Relaxed surfaces of AlGa2P3 (P3m1)

Miller indices refer to the conventional cell with roughly a = 3.9 Å, c = 18.9 Å. A slab's termination, or an adsorbate's site, needn't be the most stable one. Unless it was free, the lattice is the bulk crystal's, which may come from another functional.

A (11-20) slab (12 Al, 24 Ga and 36 P atoms), relaxed in r2SCAN:
72
Lattice="6.6904 0 0 0 18.9064 0 0 0 23.5968" pbc="T T F"
P 3.308 2.39 6.775
P 5.54 5.564 6.78
P 1.077 8.707 6.781
P 3.304 11.846 6.786
P 5.53 14.989 6.787
P 1.072 18.129 6.777
Al 3.096 0.169 7.391
Al 5.33 3.335 7.388
Ga 0.883 6.484 7.396
Ga 3.111 9.622 7.404
Ga 5.337 12.765 7.405
Ga 0.872 15.912 7.402
Al 2.313 3.098 8.795
Ga 4.541 6.253 8.82
Ga 0.08 9.398 8.823
Ga 2.307 12.544 8.824
Ga 4.532 15.691 8.824
Al 0.077 18.845 8.797
P 0.078 2.312 8.909
P 2.312 5.464 8.919
P 4.544 8.613 8.927
P 0.08 11.759 8.928
P 2.306 14.903 8.925
P 4.535 18.058 8.913
P 3.402 2.325 10.791
P 5.638 5.474 10.802
P 1.179 8.625 10.802
P 3.405 11.773 10.803
P 5.63 14.922 10.805
P 1.167 18.078 10.793
Al 5.646 3.101 10.866
Ga 1.185 6.259 10.869
Ga 3.414 9.405 10.871
Ga 5.64 12.555 10.872
Ga 1.176 15.706 10.867
Al 3.411 18.853 10.864
Al 2.301 3.101 12.731
Ga 4.53 6.259 12.727
Ga 0.069 9.405 12.725
Ga 2.295 12.555 12.725
Ga 4.521 15.706 12.729
Al 0.066 18.853 12.733
P 0.057 2.325 12.806
P 2.293 5.474 12.795
P 4.524 8.625 12.795
P 0.06 11.773 12.794
P 2.285 14.922 12.792
P 4.512 18.078 12.804
P 3.424 2.312 14.688
P 5.658 5.464 14.677
P 1.199 8.613 14.67
P 3.425 11.759 14.668
P 5.651 14.903 14.672
P 1.189 18.058 14.684
Al 5.659 3.098 14.802
Ga 1.196 6.253 14.777
Ga 3.425 9.398 14.774
Ga 5.652 12.544 14.773
Ga 1.187 15.691 14.773
Al 3.422 18.845 14.8
Al 6.441 0.169 16.206
Al 1.985 3.335 16.209
Ga 4.228 6.484 16.201
Ga 6.457 9.622 16.193
Ga 1.992 12.765 16.192
Ga 4.217 15.912 16.195
P 6.653 2.39 16.822
P 2.195 5.564 16.816
P 4.422 8.707 16.815
P 6.649 11.846 16.811
P 2.184 14.989 16.81
P 4.417 18.129 16.82

A (01-18) slab (12 Al, 24 Ga and 36 P atoms), relaxed in r2SCAN with the first 24 atoms held:
72
Lattice="3.8627 0 0 0 32.7664 0 0 0 23.6113" pbc="T T F"
P 0 1.362 10.834
Ga 1.931 2.724 10.839
P 0 6.818 10.841
Ga 1.931 8.18 10.845
P 0 12.274 10.848
P 0 17.735 10.848
Al 1.931 19.101 10.848
P 0 23.203 10.839
Al 1.931 24.571 10.835
P 0 28.669 10.832
Ga 1.931 30.035 10.83
Ga 1.931 13.638 10.851
Ga 0 0.001 12.761
P 1.931 4.094 12.764
Ga 0 5.456 12.769
P 1.931 9.55 12.771
Ga 0 10.913 12.775
P 1.931 15.006 12.778
Ga 0 16.37 12.781
P 1.931 20.468 12.778
Al 0 21.833 12.778
P 1.931 25.935 12.769
Al 0 27.303 12.765
P 1.931 31.401 12.762
P 0 1.238 6.802
P 0 6.696 6.808
P 0 12.141 6.805
P 0 17.604 6.816
P 0 23.085 6.805
P 0 28.548 6.792
Ga 1.931 2.369 7.4
Ga 1.931 7.827 7.406
Al 1.931 13.263 7.397
Al 1.931 18.72 7.404
Ga 1.931 24.211 7.403
Ga 1.931 29.678 7.391
Ga 0 0.029 8.847
Al 0 21.87 8.841
Ga 0 27.342 8.837
P 1.931 4.123 8.92
Ga 0 5.487 8.853
P 1.931 9.579 8.929
Ga 0 10.944 8.853
P 1.931 15.026 8.919
Al 0 16.396 8.851
P 1.931 20.494 8.91
P 1.931 25.973 8.911
P 1.931 31.432 8.911
P 0 1.401 14.684
Ga 1.931 2.765 14.745
P 0 6.851 14.691
P 0 12.307 14.697
P 0 17.763 14.705
P 0 23.23 14.703
P 0 28.705 14.689
Ga 1.931 8.216 14.756
Ga 1.931 13.671 14.763
Ga 1.931 19.129 14.772
Al 1.931 24.604 14.784
Al 1.931 30.078 14.766
Ga 0 5.095 16.207
Ga 0 10.549 16.213
Ga 0 16.005 16.22
Ga 0 21.464 16.219
Al 0 26.939 16.206
Al 0 32.41 16.203
P 1.931 3.959 16.799
P 1.931 9.416 16.807
P 1.931 14.871 16.813
P 1.931 20.334 16.821
P 1.931 25.829 16.805
P 1.931 31.295 16.791

A (11-21) slab (12 Al, 24 Ga and 36 P atoms), relaxed in r2SCAN with the first 26 atoms held:
72
Lattice="6.6904 0 0 3.3452 19.0048 0 0 0 25.3884" pbc="T T F"
P 5.575 14.293 10.733
Ga 7.805 15.073 10.813
P 7.805 17.427 11.053
Al 3.345 18.211 11.133
P 6.69 1.568 11.375
Al 2.23 2.356 11.455
P 2.23 4.712 11.696
Ga 4.46 5.497 11.776
P 4.46 7.844 12.016
Ga 6.69 8.622 12.095
P 6.69 10.97 12.335
Ga 2.23 11.749 12.415
P 8.921 14.096 12.654
Ga 4.46 14.877 12.734
P 4.46 17.231 12.975
Al 6.69 18.015 13.055
P 3.345 1.372 13.296
Al 5.575 2.16 13.376
P 5.575 4.515 13.617
Ga 1.115 5.301 13.697
P 7.805 7.647 13.937
Ga 3.345 8.425 14.016
P 3.345 10.774 14.256
Ga 5.575 11.552 14.336
P 5.575 13.9 14.576
Ga 7.805 14.68 14.655
P 7.617 17.847 7.08
P 6.56 2.021 7.356
P 2.111 5.191 7.676
Ga 7.103 15.642 7.717
Al 9.657 18.748 7.725
Al 1.902 2.907 8.035
P 4.338 8.311 7.997
P 6.541 11.43 8.295
Ga 4.152 6.03 8.367
Ga 6.376 9.146 8.691
P 8.988 14.482 8.689
Ga 4.69 15.286 8.777
Ga 8.593 12.195 8.964
P 4.444 17.623 9.125
Al 6.677 18.434 9.157
P 3.358 1.771 9.452
Al 5.604 2.533 9.457
P 5.597 4.883 9.776
Ga 1.138 5.671 9.793
P 7.828 8.018 10.098
Ga 3.371 8.799 10.117
P 3.374 11.152 10.409
Ga 5.617 11.949 10.445
P 7.842 17.046 14.912
Al 3.414 17.762 15.068
P 6.737 1.153 15.214
Al 2.276 1.961 15.374
P 2.272 4.326 15.528
Ga 4.498 5.105 15.685
P 4.498 7.457 15.848
Ga 6.732 8.183 15.992
P 6.79 10.5 16.076
Ga 2.248 11.45 16.286
Al 6.445 17.974 16.547
P 8.501 13.723 16.739
Ga 5.108 14.79 16.691
Al 5.34 2.097 16.821
P 4.431 16.959 17.059
Ga 7.579 5.244 17.158
P 3.304 1.126 17.328
Ga 3.136 8.44 17.465
P 5.537 4.255 17.643
Ga 5.472 11.555 17.636
P 7.784 7.405 17.972
P 6.635 13.608 18.063
P 3.396 10.63 18.228

A (11-22) slab (12 Al, 24 Ga and 36 P atoms), relaxed in r2SCAN with the first 28 atoms held:
72
Lattice="6.6904 0 0 0 19.297 0 0 0 25.1405" pbc="T T F"
P 5.575 4.254 10.601
P 2.23 13.883 10.598
Ga 1.115 5.027 10.759
Ga 4.46 14.651 10.755
P 1.115 7.338 11.232
P 4.46 16.97 11.228
Ga 3.345 8.105 11.388
Al 0 17.742 11.386
P 0 0.771 11.861
P 3.345 10.417 11.861
Al 2.23 1.548 12.02
Ga 5.575 11.184 12.017
P 2.23 3.867 12.494
P 5.575 13.496 12.49
Ga 1.115 14.265 12.647
Ga 4.46 4.641 12.652
P 4.46 6.952 13.124
P 1.115 16.584 13.121
Ga 0 7.718 13.28
Al 3.345 17.356 13.278
P 3.345 0.384 13.753
P 0 10.031 13.753
Al 5.575 1.161 13.912
Ga 2.23 10.798 13.91
P 5.575 3.481 14.386
P 2.23 13.11 14.382
Ga 1.115 4.254 14.544
Ga 4.46 13.878 14.539
P 0.908 8.166 7.306
P 4.255 17.777 7.311
Ga 0.411 5.903 7.735
Ga 3.742 15.516 7.728
P 6.515 1.61 7.88
P 3.166 11.261 7.876
Ga 2.961 8.945 8.042
Al 6.293 18.595 8.046
Al 1.871 2.342 8.618
P 2.293 4.647 8.574
Ga 5.223 11.961 8.616
P 5.628 14.267 8.575
Ga 4.693 5.435 8.754
Ga 1.334 15.057 8.752
P 4.446 7.72 9.338
P 1.095 17.357 9.324
Al 3.332 18.158 9.447
Ga 6.676 8.518 9.463
P 3.361 1.175 9.958
P 0.02 10.815 9.967
Al 5.619 1.944 10.063
Ga 2.272 11.581 10.078
P 1.165 6.577 15.02
P 4.513 16.213 15.028
Ga 3.426 7.236 15.244
Al 0.09 16.879 15.253
P 3.458 9.561 15.532
P 0.124 19.214 15.539
Ga 5.596 10.516 15.838
Al 2.27 0.877 15.87
P 1.85 3.116 16.503
P 5.188 12.738 16.505
Ga 5.173 4.22 16.589
Ga 1.844 13.855 16.582
Ga 6.534 7.458 16.749
Al 3.186 17.106 16.753
Al 5.537 0.887 17.187
P 4.506 6.359 17.16
Ga 2.166 10.517 17.176
P 1.178 15.986 17.158
P 0.089 9.562 17.696
P 3.464 19.212 17.694
P 6.686 2.894 17.833
P 3.336 12.5 17.818
